Relaxed structures: P-4m2 AlInAs2(100) [zincblende (110)] on I-42d CuGaSe2(101)

4 cells of AlInAs2(100) on 3 of CuGaSe2(101), with [02-1] along [1-3-1]; the film is strained by +4.9% and +1.4% in the plane and −2.2% along its normal. The learned potential PET-MAD placed the film on the substrate, for up to three pairs of terminations. DFT then relaxed up to 6 Å on each side of the interface, with the rest of the substrate held and the rest of the film rigid, and the same atoms of each slab alone.

The strained slab of P-4m2 AlInAs2(100) [zincblende (110)] alone (24 Al, 48 As and 24 In atoms), relaxed in r2SCAN+rVV10:
96
Lattice="8.3915 6.1885 0 -8.3915 6.1885 0 0 0 35.84" pbc="T T F"
As -5.112 5.484 6.579
As -0.917 5.484 6.579
As 3.278 5.484 6.579
As -0.917 11.673 6.579
Al -7.211 6.571 7.316
Al -3.015 6.572 7.316
Al 1.18 6.572 7.316
Al 5.376 6.571 7.316
In -5.111 3.906 8.725
In -0.915 3.906 8.725
In 3.28 3.906 8.726
In -0.915 10.095 8.726
As -3.013 2.271 8.873
As 1.182 2.271 8.873
As -3.013 8.46 8.873
As 1.183 8.46 8.873
As -5.111 5.558 10.839
As -0.915 5.558 10.839
As 3.281 5.559 10.839
As 7.476 5.559 10.839
Al -7.209 6.973 10.89
Al -3.013 6.973 10.89
Al 1.183 6.973 10.89
Al 5.378 6.973 10.89
As -3.014 2.238 12.895
As 1.182 2.238 12.895
In -5.111 3.882 12.895
In -0.915 3.882 12.895
In 3.28 3.882 12.895
As -3.014 8.427 12.895
As 1.182 8.427 12.895
In -0.915 10.07 12.895
As -5.111 5.585 14.92
As -0.915 5.585 14.92
As 3.281 5.585 14.92
As 7.476 5.585 14.92
Al -7.209 6.981 14.92
Al -3.013 6.981 14.92
Al 1.183 6.981 14.92
Al 5.379 6.981 14.92
As -3.014 2.238 16.945
As 1.182 2.238 16.945
In -5.111 3.882 16.945
In -0.915 3.882 16.945
In 3.28 3.882 16.945
As -3.014 8.427 16.945
As 1.182 8.427 16.945
In -0.915 10.07 16.945
As -5.111 5.585 18.97
As -0.915 5.585 18.97
As 3.281 5.585 18.97
As 7.476 5.585 18.97
Al -7.209 6.981 18.97
Al -3.013 6.981 18.97
Al 1.183 6.981 18.97
Al 5.379 6.981 18.97
As -3.014 2.238 20.995
As 1.182 2.238 20.995
In -5.111 3.882 20.995
In -0.915 3.882 20.995
In 3.28 3.882 20.995
As -3.014 8.427 20.995
As 1.182 8.427 20.995
In -0.915 10.07 20.995
As -5.111 5.585 23.02
As -0.915 5.585 23.02
As 3.281 5.585 23.02
As 7.476 5.585 23.02
Al -7.209 6.981 23.02
Al -3.013 6.981 23.02
Al 1.183 6.981 23.02
Al 5.379 6.981 23.02
In -5.105 3.872 25.021
In -0.91 3.872 25.021
In 3.286 3.872 25.021
In -0.91 10.06 25.021
As 1.187 2.205 25.054
As -3.009 8.394 25.054
As 1.187 8.394 25.054
As 5.383 8.394 25.054
As -5.109 5.584 27.095
As -0.913 5.584 27.095
As 3.283 5.584 27.095
As 7.478 5.584 27.095
Al -7.206 6.972 27.131
Al -3.01 6.972 27.131
Al 1.186 6.972 27.131
Al 5.382 6.972 27.131
In -0.917 3.439 28.585
In 3.279 3.439 28.585
In -0.917 9.628 28.585
In 3.279 9.628 28.585
As 1.181 2.061 29.237
As -3.015 8.249 29.237
As 1.181 8.249 29.237
As 5.377 8.249 29.237

The interface (24 Al, 48 As, 30 Cu, 30 Ga, 24 In and 60 Se atoms), relaxed in r2SCAN+rVV10:
216
Lattice="8.3915 6.1885 0 -8.3915 6.1885 0 0 0 61.44" pbc="T T F"
Se -1.78 1.667 6.659
Se -4.577 7.855 6.659
Se 1.018 7.855 6.659
Cu -0.081 0.382 7.35
Cu -2.878 6.571 7.35
Cu 2.717 6.571 7.35
Cu -0.322 2.949 7.945
Cu -3.119 9.137 7.945
Cu 2.475 9.137 7.945
Se -6.889 5.226 8.242
Se -1.294 5.226 8.242
Se 4.3 5.226 8.242
Ga -5.51 7.199 8.751
Ga 0.085 7.199 8.751
Ga 5.679 7.199 8.751
Se 1.42 2.841 9.496
Se -1.377 9.029 9.496
Se 4.217 9.029 9.496
Ga -2.793 4.752 10.092
Ga 2.802 4.752 10.092
Ga 0.004 10.941 10.092
Se -4.199 6.607 10.731
Se 1.395 6.607 10.731
Se 6.989 6.607 10.731
Cu -0.005 2.265 11.334
Cu -2.803 8.454 11.334
Cu 2.792 8.454 11.334
Se -1.377 4.126 11.958
Se 4.217 4.126 11.958
Se 1.42 10.314 11.958
Cu -5.594 5.989 12.581
Cu 0 5.989 12.581
Cu 5.594 5.989 12.581
Se 1.399 1.654 13.186
Se -1.399 7.842 13.186
Se 4.196 7.842 13.186
Ga -2.797 3.527 13.829
Ga 2.797 3.527 13.829
Ga 0 9.715 13.829
Se -4.217 5.39 14.453
Se 1.377 5.39 14.453
Se 6.971 5.39 14.453
Ga 0 1.065 15.077
Ga -2.797 7.253 15.077
Ga 2.797 7.253 15.077
Se -1.399 2.938 15.72
Se -4.196 9.126 15.72
Se 1.399 9.126 15.72
Cu -5.594 4.791 16.324
Cu 0 4.791 16.324
Cu 5.594 4.791 16.324
Se -6.971 6.654 16.948
Se -1.377 6.654 16.948
Se 4.217 6.654 16.948
Cu -2.797 2.329 17.572
Cu 2.797 2.329 17.572
Cu 0 8.518 17.572
Se -4.196 4.183 18.176
Se 1.399 4.183 18.176
Se -1.399 10.371 18.176
Ga -2.797 6.055 18.819
Ga 2.797 6.055 18.819
Ga 0 12.244 18.819
Se -1.42 1.73 19.443
Se -4.217 7.919 19.443
Se 1.377 7.919 19.443
Ga 0 3.593 20.067
Ga -2.797 9.782 20.067
Ga 2.797 9.782 20.067
Se -6.993 5.466 20.71
Se -1.399 5.466 20.71
Se 4.196 5.466 20.71
Cu -5.594 7.32 21.314
Cu 0 7.32 21.314
Cu 5.594 7.32 21.314
Se 1.42 2.994 21.938
Se -1.377 9.183 21.938
Se 4.217 9.183 21.938
Cu -2.797 4.858 22.562
Cu 2.797 4.858 22.562
Cu 0 11.046 22.562
Se -4.196 6.711 23.166
Se 1.399 6.711 23.166
Se 6.993 6.711 23.166
Ga 0 2.396 23.81
Ga -2.797 8.584 23.81
Ga 2.797 8.584 23.81
Se -1.42 4.259 24.433
Se 4.174 4.259 24.433
Se 1.377 10.447 24.433
Ga -5.594 6.122 25.057
Ga 0 6.122 25.057
Ga 5.594 6.122 25.057
Se 1.382 1.805 25.719
Se -1.39 7.98 25.693
Se 4.219 8.009 25.687
Cu 2.795 3.651 26.3
Cu -0.042 9.868 26.276
Cu -2.697 3.614 26.391
Se -4.156 5.487 26.897
Se 1.364 5.465 26.948
Se 7.055 5.594 26.897
Cu 2.779 7.326 27.448
Cu 0.011 1.279 27.64
Cu -2.666 7.25 27.591
Se -4.02 9.204 27.992
Se 1.387 9.196 28.075
Se -1.47 3.033 28.398
Ga -5.764 5.022 28.633
Ga 5.526 5.029 28.676
Ga -0.015 4.911 28.903
Se 4.036 6.759 29.371
Se -6.965 6.88 29.481
Se -1.471 6.705 29.578
Ga 3.125 2.356 29.918
Ga -0.016 8.581 29.941
Ga -3.151 2.465 30.138
Se 1.932 4.509 30.407
Se -1.179 10.783 30.374
Se -4.422 4.562 30.587
As -4.046 8.539 32.181
As 0.224 2.05 32.287
As 0.519 8.561 32.341
Al -1.798 9.741 32.436
Al 2.735 9.768 32.495
Al 2.141 3.525 32.627
As 4.775 8.328 32.604
Al -1.589 3.318 33.137
In -3.943 6.795 34.22
In 0.305 0.473 34.346
In 0.427 6.777 34.324
As -5.931 5.094 34.417
As 6.672 4.944 34.466
As 2.399 5.069 34.501
As -1.748 5.277 34.501
In 4.596 6.509 34.473
As 0.326 2.186 36.414
As -3.868 8.384 36.38
As 0.378 8.414 36.414
As 4.553 8.389 36.395
Al 2.472 9.815 36.43
Al -1.749 3.639 36.451
Al 2.418 3.583 36.475
Al -1.753 9.744 36.478
In 0.348 0.521 38.46
As -5.946 5.066 38.46
As -1.75 5.066 38.46
As 2.445 5.066 38.46
As 6.641 5.066 38.46
In -3.848 6.71 38.46
In 0.348 6.71 38.46
In 4.544 6.71 38.46
As 0.348 2.225 40.485
Al -1.75 3.62 40.485
Al 2.446 3.62 40.485
As -3.848 8.413 40.485
As 0.348 8.413 40.485
As 4.544 8.413 40.485
Al -1.75 9.809 40.485
Al 2.446 9.809 40.485
In 0.348 0.521 42.51
As -5.946 5.066 42.51
As -1.75 5.066 42.51
As 2.445 5.066 42.51
As 6.641 5.066 42.51
In -3.848 6.71 42.51
In 0.348 6.71 42.51
In 4.544 6.71 42.51
As 0.348 2.225 44.535
Al -1.75 3.62 44.535
Al 2.446 3.62 44.535
As -3.848 8.413 44.535
As 0.348 8.413 44.535
As 4.544 8.413 44.535
Al -1.75 9.809 44.535
Al 2.446 9.809 44.535
In 0.348 0.521 46.56
As -5.946 5.066 46.56
As -1.75 5.066 46.56
As 2.445 5.066 46.56
As 6.641 5.066 46.56
In -3.848 6.71 46.56
In 0.348 6.71 46.56
In 4.544 6.71 46.56
As 0.348 2.225 48.586
Al -1.75 3.62 48.585
Al 2.446 3.62 48.585
As -3.848 8.413 48.586
As 0.348 8.413 48.586
As 4.544 8.413 48.586
Al -1.75 9.809 48.585
Al 2.446 9.809 48.585
In 0.354 0.511 50.587
As -5.941 5.033 50.619
As -1.745 5.033 50.619
As 2.45 5.033 50.619
As 6.646 5.033 50.619
In -3.842 6.699 50.587
In 0.354 6.699 50.587
In 4.549 6.699 50.587
As 0.35 2.223 52.66
Al -1.747 3.611 52.696
Al 2.449 3.611 52.696
As -3.846 8.412 52.66
As 0.35 8.412 52.66
As 4.546 8.412 52.66
Al -1.747 9.8 52.696
Al 2.449 9.8 52.696
In -8.045 6.267 54.15
In -3.849 6.267 54.15
In 0.346 6.267 54.15
In 4.542 6.267 54.15
As -5.947 4.888 54.802
As -1.752 4.888 54.802
As 2.444 4.888 54.802
As -1.752 11.077 54.802

The interface (24 Al, 48 As, 30 Cu, 30 Ga, 24 In and 60 Se atoms), relaxed in r2SCAN+rVV10:
216
Lattice="8.3915 6.1885 0 -8.3915 6.1885 0 0 0 61.44" pbc="T T F"
Se -6.977 5.305 6.66
Se -1.382 5.305 6.66
Se 4.212 5.305 6.66
Se 1.314 2.914 7.671
Se -1.483 9.103 7.671
Se 4.111 9.103 7.671
Ga -5.987 7.027 7.848
Ga -0.393 7.027 7.848
Ga 5.201 7.027 7.848
Ga -2.809 4.657 8.445
Ga 2.785 4.657 8.445
Ga -0.012 10.845 8.445
Se -4.11 6.612 9.224
Se 1.484 6.612 9.224
Se 7.079 6.612 9.224
Cu 0.112 2.336 9.664
Cu -2.685 8.524 9.664
Cu 2.91 8.524 9.664
Se -1.396 4.105 10.361
Se 4.198 4.105 10.361
Se 1.401 10.294 10.361
Cu -5.627 5.978 10.977
Cu -0.032 5.978 10.977
Cu 5.562 5.978 10.977
Se 1.394 1.666 11.595
Se -1.404 7.855 11.595
Se 4.191 7.855 11.595
Ga -2.797 3.527 12.236
Ga 2.797 3.527 12.236
Ga 0 9.715 12.236
Se -4.217 5.39 12.86
Se 1.377 5.39 12.86
Se 6.971 5.39 12.86
Ga 0 1.065 13.484
Ga -2.797 7.253 13.484
Ga 2.797 7.253 13.484
Se -1.399 2.938 14.127
Se -4.196 9.126 14.127
Se 1.399 9.126 14.127
Cu -5.594 4.791 14.732
Cu 0 4.791 14.732
Cu 5.594 4.791 14.732
Se -6.971 6.654 15.355
Se -1.377 6.654 15.355
Se 4.217 6.654 15.355
Cu -2.797 2.329 15.979
Cu 2.797 2.329 15.979
Cu 0 8.518 15.979
Se -4.196 4.183 16.584
Se 1.399 4.183 16.584
Se -1.399 10.371 16.584
Ga -2.797 6.055 17.227
Ga 2.797 6.055 17.227
Ga 0 12.244 17.227
Se -1.42 1.73 17.851
Se -4.217 7.919 17.851
Se 1.377 7.919 17.851
Ga 0 3.593 18.474
Ga -2.797 9.782 18.474
Ga 2.797 9.782 18.474
Se -6.993 5.466 19.117
Se -1.399 5.466 19.117
Se 4.196 5.466 19.117
Cu -5.594 7.32 19.722
Cu 0 7.32 19.722
Cu 5.594 7.32 19.722
Se 1.42 2.994 20.346
Se -1.377 9.183 20.346
Se 4.217 9.183 20.346
Cu -2.797 4.858 20.969
Cu 2.797 4.858 20.969
Cu 0 11.046 20.969
Se -4.196 6.711 21.574
Se 1.399 6.711 21.574
Se 6.993 6.711 21.574
Ga 0 2.396 22.217
Ga -2.797 8.584 22.217
Ga 2.797 8.584 22.217
Se -1.42 4.259 22.841
Se 4.174 4.259 22.841
Se 1.377 10.447 22.841
Ga -5.594 6.122 23.465
Ga 0 6.122 23.465
Ga 5.594 6.122 23.465
Se 1.399 1.806 24.108
Se -1.399 7.995 24.108
Se 4.196 7.995 24.108
Cu -2.797 3.66 24.712
Cu 2.797 3.66 24.712
Cu 0 9.848 24.712
Se -4.174 5.523 25.336
Se 1.42 5.523 25.336
Se 7.014 5.523 25.336
Cu 0.073 1.138 26.009
Cu -2.735 7.343 26.008
Cu 2.805 7.383 25.984
Se -1.327 3.028 26.482
Se -4.206 9.168 26.52
Se 1.367 9.226 26.564
Ga -5.619 4.899 27.16
Ga 0.03 4.895 27.21
Ga 5.584 4.862 27.166
Se 4.202 6.739 27.834
Se -1.336 6.798 27.894
Se -7.063 6.679 27.955
Ga -2.735 2.426 28.342
Ga 2.794 2.39 28.416
Ga 0.043 8.685 28.543
Se -4.038 4.397 28.893
Se 1.506 4.354 29.048
Se -1.556 10.455 29.14
Cu -3.095 6.535 29.422
Cu 3.107 6.025 29.88
Cu -0.041 12.223 29.864
Se -1.376 1.885 30.22
Se 1.725 8.164 30.192
Cu 4.786 4.122 30.497
Se -4.47 8.08 30.496
Cu -0.198 3.841 30.593
Cu 3.013 10.019 30.752
As 3.925 5.536 32.196
As -0.244 11.575 32.235
As -0.369 5.31 32.344
As -4.606 5.118 32.501
In -2.552 6.712 32.474
In 1.647 6.918 32.524
In 6.075 6.999 32.496
In -6.523 6.855 32.566
Al 3.917 4.01 34.201
As -2.397 8.759 34.164
Al -0.248 10.155 34.249
As 1.811 2.649 34.272
As -2.391 2.571 34.419
Al -0.34 3.975 34.386
As 1.783 8.713 34.409
Al -4.512 3.871 34.534
As 3.918 5.368 36.322
In -6.598 7.072 36.322
In -2.389 7.098 36.304
As -0.281 11.559 36.333
As -4.487 5.444 36.431
As -0.314 5.413 36.399
In 1.805 6.993 36.402
In 6.018 7.003 36.385
As -2.388 2.552 38.388
As 1.808 2.552 38.388
Al -4.486 3.948 38.388
Al -0.29 3.948 38.388
Al 3.906 3.948 38.388
As -2.388 8.74 38.388
As 1.808 8.74 38.388
Al -0.29 10.136 38.388
As -4.486 5.393 40.413
As -0.29 5.393 40.413
As 3.905 5.393 40.413
In -6.584 7.037 40.413
In -2.388 7.037 40.413
In 1.808 7.037 40.413
In 6.004 7.037 40.413
As -0.29 11.582 40.413
As -2.388 2.552 42.438
As 1.808 2.552 42.438
Al -4.486 3.948 42.438
Al -0.29 3.948 42.438
Al 3.906 3.948 42.438
As -2.388 8.74 42.438
As 1.808 8.74 42.438
Al -0.29 10.136 42.438
As -4.486 5.393 44.463
As -0.29 5.393 44.463
As 3.905 5.393 44.463
In -6.584 7.037 44.463
In -2.388 7.037 44.463
In 1.808 7.037 44.463
In 6.004 7.037 44.463
As -0.29 11.582 44.463
As -2.388 2.552 46.488
As 1.808 2.552 46.488
Al -4.486 3.948 46.488
Al -0.29 3.948 46.488
Al 3.906 3.948 46.488
As -2.388 8.74 46.488
As 1.808 8.74 46.488
Al -0.29 10.136 46.488
As -4.486 5.393 48.513
As -0.29 5.393 48.513
As 3.905 5.393 48.513
In -6.584 7.037 48.513
In -2.388 7.037 48.513
In 1.808 7.037 48.513
In 6.004 7.037 48.513
As -0.29 11.582 48.513
Al -4.485 3.934 50.514
Al -0.289 3.934 50.514
Al 3.906 3.934 50.514
Al -0.29 10.122 50.514
As -2.388 2.533 50.56
As 1.808 2.533 50.56
As -2.388 8.721 50.56
As 1.808 8.721 50.56
As -4.484 5.419 52.52
As -0.289 5.419 52.52
As 3.907 5.419 52.52
As -0.288 11.608 52.52
In -6.58 7.059 52.667
In -2.385 7.059 52.667
In 1.811 7.059 52.667
In 6.007 7.059 52.667
Al -4.49 3.558 54.096
Al -0.294 3.558 54.096
Al 3.901 3.558 54.096
Al -0.294 9.747 54.096
As -2.393 2.459 54.805
As 1.803 2.459 54.805
As -2.393 8.648 54.805
As 1.803 8.648 54.805

The strained slab of P-4m2 AlInAs2(100) [zincblende (110)] alone (24 Al, 48 As and 24 In atoms), relaxed in r2SCAN+rVV10:
96
Lattice="8.3915 6.1885 0 -8.3915 6.1885 0 0 0 35.84" pbc="T T F"
As -4.489 5.211 6.603
As -0.292 5.211 6.603
As 3.903 5.211 6.603
As -0.294 11.399 6.603
In -6.587 6.589 7.257
In -2.39 6.589 7.257
In 1.805 6.59 7.255
In 6 6.59 7.255
As -2.387 2.546 8.745
As 1.809 2.546 8.746
Al -4.484 3.934 8.709
Al -0.288 3.934 8.709
Al 3.908 3.934 8.709
As -2.387 8.735 8.746
As 1.809 8.734 8.745
Al -0.288 10.122 8.709
As -4.483 5.356 10.786
As -0.287 5.356 10.786
As 3.909 5.355 10.786
In -6.579 7.021 10.819
In -2.383 7.021 10.819
In 1.812 7.021 10.819
In 6.008 7.021 10.819
As -0.287 11.544 10.786
As -2.389 2.545 12.821
As 1.807 2.545 12.821
Al -4.487 3.941 12.82
Al -0.291 3.941 12.82
Al 3.905 3.941 12.82
As -2.389 8.734 12.821
As 1.807 8.734 12.821
Al -0.291 10.129 12.82
As -4.488 5.386 14.846
As -0.292 5.386 14.846
As 3.904 5.386 14.846
In -6.585 7.03 14.846
In -2.389 7.03 14.846
In 1.807 7.03 14.846
In 6.002 7.03 14.846
As -0.292 11.575 14.846
As -2.389 2.545 16.871
As 1.807 2.545 16.871
Al -4.487 3.941 16.87
Al -0.291 3.941 16.87
Al 3.905 3.941 16.87
As -2.389 8.734 16.871
As 1.807 8.734 16.871
Al -0.291 10.129 16.87
As -4.488 5.386 18.896
As -0.292 5.386 18.896
As 3.904 5.386 18.896
In -6.585 7.03 18.896
In -2.389 7.03 18.896
In 1.807 7.03 18.896
In 6.002 7.03 18.896
As -0.292 11.575 18.896
As -2.389 2.545 20.921
As 1.807 2.545 20.921
Al -4.487 3.941 20.921
Al -0.291 3.941 20.921
Al 3.905 3.941 20.921
As -2.389 8.734 20.921
As 1.807 8.734 20.921
Al -0.291 10.129 20.921
As -4.488 5.386 22.946
As -0.292 5.386 22.946
As 3.904 5.386 22.946
In -6.585 7.03 22.946
In -2.389 7.03 22.946
In 1.807 7.03 22.946
In 6.002 7.03 22.946
As -0.292 11.575 22.946
Al -4.487 3.927 24.947
Al -0.291 3.927 24.947
Al 3.905 3.927 24.947
Al -0.291 10.115 24.947
As -2.389 2.526 24.993
As 1.807 2.526 24.993
As -2.389 8.714 24.993
As 1.807 8.714 24.993
As -4.486 5.412 26.953
As -0.29 5.412 26.953
As 3.906 5.412 26.953
As -0.29 11.601 26.953
In -6.582 7.053 27.099
In -2.386 7.053 27.099
In 1.81 7.053 27.099
In 6.005 7.053 27.099
Al -4.491 3.551 28.529
Al -0.296 3.551 28.529
Al 3.9 3.551 28.529
Al -0.296 9.74 28.529
As -2.394 2.452 29.237
As 1.802 2.452 29.237
As -2.394 8.641 29.237
As 1.802 8.641 29.237
